Relaxed surfaces of RhLa3Se2 (P-3m1)

Miller indices refer to the conventional cell with roughly a = 4.2 Å, c = 10.9 Å. A slab's termination, or an adsorbate's site, needn't be the most stable one. Unless it was free, the lattice is the bulk crystal's, which may come from another functional.

A (01-12) slab (15 La, 5 Rh and 10 Se atoms), relaxed in r2SCAN:
30
Lattice="4.2225 0 0 0 13.1854 0 0 0 28.0567" pbc="T T F"
Se 2.111 2.432 7.812
Se 2.111 6.77 7.836
La 0 4.565 8.032
La 0 9.225 8.026
Rh 2.111 11.065 8.066
La 0 0.013 8.194
Se 0 4.444 10.942
La 2.111 6.63 10.942
La 2.111 11.194 10.927
Rh 0 0.052 10.964
Se 0 8.802 11.022
La 2.111 2.047 11.074
La 0 0.024 13.936
Rh 2.111 2.028 14.028
Se 2.111 6.445 13.964
La 0 8.621 14.028
La 0 4.033 14.121
Se 2.111 10.797 14.093
La 2.111 2.01 16.983
Se 0 8.44 17.034
Rh 0 4.005 17.092
La 2.111 6.049 17.13
La 2.111 10.612 17.115
Se 0 12.799 17.115
La 0 4.044 19.862
Rh 2.111 6.177 19.99
La 0 8.017 20.031
La 0 12.677 20.025
Se 2.111 1.625 20.245
Se 2.111 10.472 20.22

A (01-13) slab (15 La, 5 Rh and 10 Se atoms), relaxed in r2SCAN with the first 11 atoms held:
30
Lattice="4.2225 0 0 -2.1112 15.515 0 0 0 27.9599" pbc="T T F"
La 2.111 11.636 11.973
Se 0 9.503 12.382
La 2.111 7.169 12.992
Rh 0 5.171 13.266
La 2.111 3.173 13.54
Se 0 0.84 14.149
La 0 14.222 14.559
Se 2.111 12.088 14.968
La 0 9.755 15.577
Rh 2.111 7.757 15.852
La 0 5.759 16.126
La 2.111 1.698 7.99
Rh 2.111 15.43 8.209
La 0 13.476 8.624
Se 2.111 11.133 8.865
La 0 9.064 9.513
Se 2.111 6.959 9.683
La 0 4.652 10.426
Rh 2.111 2.658 10.613
La 0 0.651 10.996
Se 0 13.804 11.6
Se 2.111 3.39 16.793
La 0 1.204 17.267
Se 0 14.573 17.603
La 2.111 12.244 17.999
Rh 0 10.455 18.332
La 2.111 8.354 18.577
Se 0 6.15 19.407
La 2.111 4.02 19.67
Se 0 2.07 20.078

A (0001) slab (3 La, 1 Rh and 2 Se atoms), relaxed in r2SCAN with the first 2 atoms held:
6
Lattice="4.2225 0 0 -2.1112 3.6568 0 0 0 24.5304" pbc="T T F"
Se 0 2.438 11.416
La 2.111 1.219 13.497
Se 2.111 1.219 7.923
La 0 0 9.403
Rh 0 0 15.242
La 0 2.438 16.621

A (01-11) slab (12 La, 4 Rh and 8 Se atoms), relaxed in r2SCAN with the first 9 atoms held:
24
Lattice="4.2225 0 0 -2.1112 11.5645 0 0 0 29.0182" pbc="T T F"
Se 2.111 9.608 12.465
La 2.111 0.403 12.963
Rh 0 2.313 13.612
La 2.111 4.222 14.26
Se 0 6.582 14.758
La 2.111 8.673 15.346
Se 0 10.764 15.934
La 0 1.559 16.432
Rh 2.111 3.469 17.081
Se 0 4.392 7.927
La 2.111 6.258 8.475
Se 0 8.48 8.943
La 2.111 10.78 9.682
Rh 2.111 0.949 10.169
La 0 3.049 10.697
Se 2.111 5.414 11.291
La 0 7.517 11.903
La 0 5.433 17.657
Se 2.111 7.805 18.24
La 0 9.941 18.79
Se 0 0.357 19.507
La 2.111 2.72 19.736
Rh 0 4.803 20.465
La 2.111 6.368 20.915
